Relaxed crystal structures

SOCl2 (P21/c), relaxed in r2SCAN+D4:
{"group": "P2_1/c", "cell": {"a": 9.099, "b": 7.272, "c": 6.094, "beta": 86.99}, "sites": [["S", "4e", 0.1714, 0.0254, 0.8256], ["O", "4e", 0.0953, 0.1851, 0.9142], ["Cl", "4e", 0.2713, 0.8955, 0.0893], ["Cl", "4e", 0.3657, 0.1121, 0.6607]]}

S2O3Cl4 (P-1), relaxed in r2SCAN+D4:
{"group": "P-1", "cell": {"a": 5.692, "b": 8.288, "c": 8.818, "alpha": 108.4, "beta": 75.71, "gamma": 96.82}, "sites": [["S", "2i", 0.1169, 0.1942, 0.2709], ["S", "2i", 0.4202, 0.1338, 0.8661], ["Cl", "2i", 0.3649, 0.3396, 0.3882], ["Cl", "2i", 0.1307, 0.8328, 0.5311], ["Cl", "2i", 0.9705, 0.3662, 0.2093], ["Cl", "2i", 0.3822, 0.359, 0.8113], ["O", "2i", 0.4878, 0.1979, 0.0234], ["O", "2i", 1.1824, 0.0503, 0.8726], ["O", "2i", 0.6117, 0.0528, 0.7295]]}

S4O7Cl6 (C2), relaxed in r2SCAN+D4:
{"group": "C2", "cell": {"a": 16.276, "b": 5.298, "c": 7.88, "beta": 88.94}, "sites": [["S", "4c", 0.9372, 0, 0.1369], ["S", "4c", 0.131, 0.7705, 0.251], ["O", "2a", 0, 0.14, 0], ["O", "4c", 0.9316, 0.1817, 0.2716], ["O", "4c", -0.0254, 0.7593, 0.1789], ["O", "4c", 0.139, 0.9727, 0.958], ["Cl", "4c", 0.1022, 0.6487, 0.4863], ["Cl", "4c", 0.2506, 0.8626, 0.28], ["Cl", "4c", 0.1405, 0.4468, 0.1249]]}

S2O2Cl5 (R3), relaxed in r2SCAN+D4:
{"group": "R3", "cell": {"a": 13.647, "c": 8.177}, "sites": [["S", "3a", 0, 0, 0], ["S", "9b", 0.0985, 0.908, 0.7446], ["O", "3a", 0, 0, 0.1747], ["O", "9b", 0.1162, 0.0371, 0.9305], ["Cl", "3a", 0, 0, 0.5604], ["Cl", "9b", 0.0569, 0.7838, 0.5636], ["Cl", "9b", 0.2483, 1.0268, 0.6512], ["Cl", "9b", 0.1585, 0.8381, 0.9153]]}

S2O2Cl5 (R3), no spin, relaxed in r2SCAN+D4:
{"group": "R3", "cell": {"a": 13.646, "c": 8.178}, "sites": [["S", "3a", 0, 0, 0], ["S", "9b", 0.092, 0.1905, 0.7446], ["Cl", "3a", 0, 0, 0.5605], ["Cl", "9b", 0.013, 0.5082, 0.582], ["Cl", "9b", 0.0569, 0.7838, 0.5637], ["Cl", "9b", 0.1118, 0.4184, 0.3179], ["O", "3a", 0, 0, 0.1747], ["O", "9b", 0.1162, 0.0371, 0.9305]]}

S2O2Cl5 (P1), relaxed in r2SCAN+D4:
{"group": "P1", "cell": {"a": 8.15, "b": 7.619, "c": 9.011, "alpha": 108.11, "beta": 62.39, "gamma": 86.31}, "sites": [["S", "1a", 0, 0, 0], ["S", "1a", 1.0154, 0.5981, 0.7823], ["S", "1a", 0.7885, 0.8416, 0.302], ["S", "1a", 0.5787, 0.0655, 0.0615], ["O", "1a", 0.1388, 0.1133, 0.9678], ["O", "1a", 0.0908, 0.7994, 0.9637], ["O", "1a", 0.8398, 0.082, 0.1948], ["O", "1a", 0.9182, 0.9826, 0.8799], ["Cl", "1a", 0.6378, 0.7117, 0.0941], ["Cl", "1a", 0.9092, 0.4296, 0.6274], ["Cl", "1a", 0.754, 0.6003, 0.3675], ["Cl", "1a", 0.2943, 0.1273, 0.247], ["Cl", "1a", 0.0892, 0.3956, 0.8565], ["Cl", "1a", 0.5298, 0.0186, 0.5006], ["Cl", "1a", 0.5793, 0.9201, 0.8338], ["Cl", "1a", 0.2725, 0.5811, 0.5677], ["Cl", "1a", -0.0525, -0.0714, 0.4238], ["Cl", "1a", 0.5888, 0.3292, 1.0525]]}

S2O2Cl5 (R3), relaxed in r2SCAN+D4:
{"group": "R3", "cell": {"a": 9.709, "c": 16.149}, "sites": [["S", "3a", 0, 0, 0], ["S", "9b", 0.0615, 0.4873, 0.7977], ["Cl", "3a", 0, 0, 0.2385], ["Cl", "9b", 0.0402, 0.2799, 0.8357], ["Cl", "9b", 0.154, 0.743, 0.2212], ["Cl", "9b", 0.1819, 0.433, 0.0375], ["O", "3a", 0, 0, 0.9095], ["O", "9b", 0.1666, 0.077, 0.0327]]}

S2O2Cl5 (R3), relaxed in r2SCAN+rVV10:
{"group": "R3", "cell": {"a": 9.65, "c": 16.101}, "sites": [["S", "3a", 0, 0, 0], ["S", "9b", 0.0611, 0.4873, 0.7981], ["Cl", "3a", 0, 0, 0.2383], ["Cl", "9b", 0.0394, 0.2785, 0.8368], ["Cl", "9b", 0.1529, 0.7408, 0.2216], ["Cl", "9b", 0.1818, 0.4341, 0.0375], ["O", "3a", 0, 0, 0.9091], ["O", "9b", 0.1678, 0.0784, 0.0327]]}

S5O8Cl6 (C2), relaxed in r2SCAN+D4:
{"group": "C2", "cell": {"a": 15.757, "b": 6.242, "c": 9.011, "beta": 64.97}, "sites": [["S", "2a", 0, 0, 0], ["S", "4c", 0.1402, 0.0372, 0.1334], ["S", "4c", 0.1721, 0.7333, 0.5999], ["O", "4c", 0.0182, 0.1468, 0.1182], ["O", "4c", 0.0845, 0.8732, 0.9133], ["O", "4c", 0.1607, 0.9372, 0.5352], ["O", "4c", 0.118, 0.5573, 0.5806], ["Cl", "4c", 0.2764, 0.937, 0.117], ["Cl", "4c", 0.1175, 0.2633, 0.3042], ["Cl", "4c", 0.07, 0.7862, 0.2675]]}
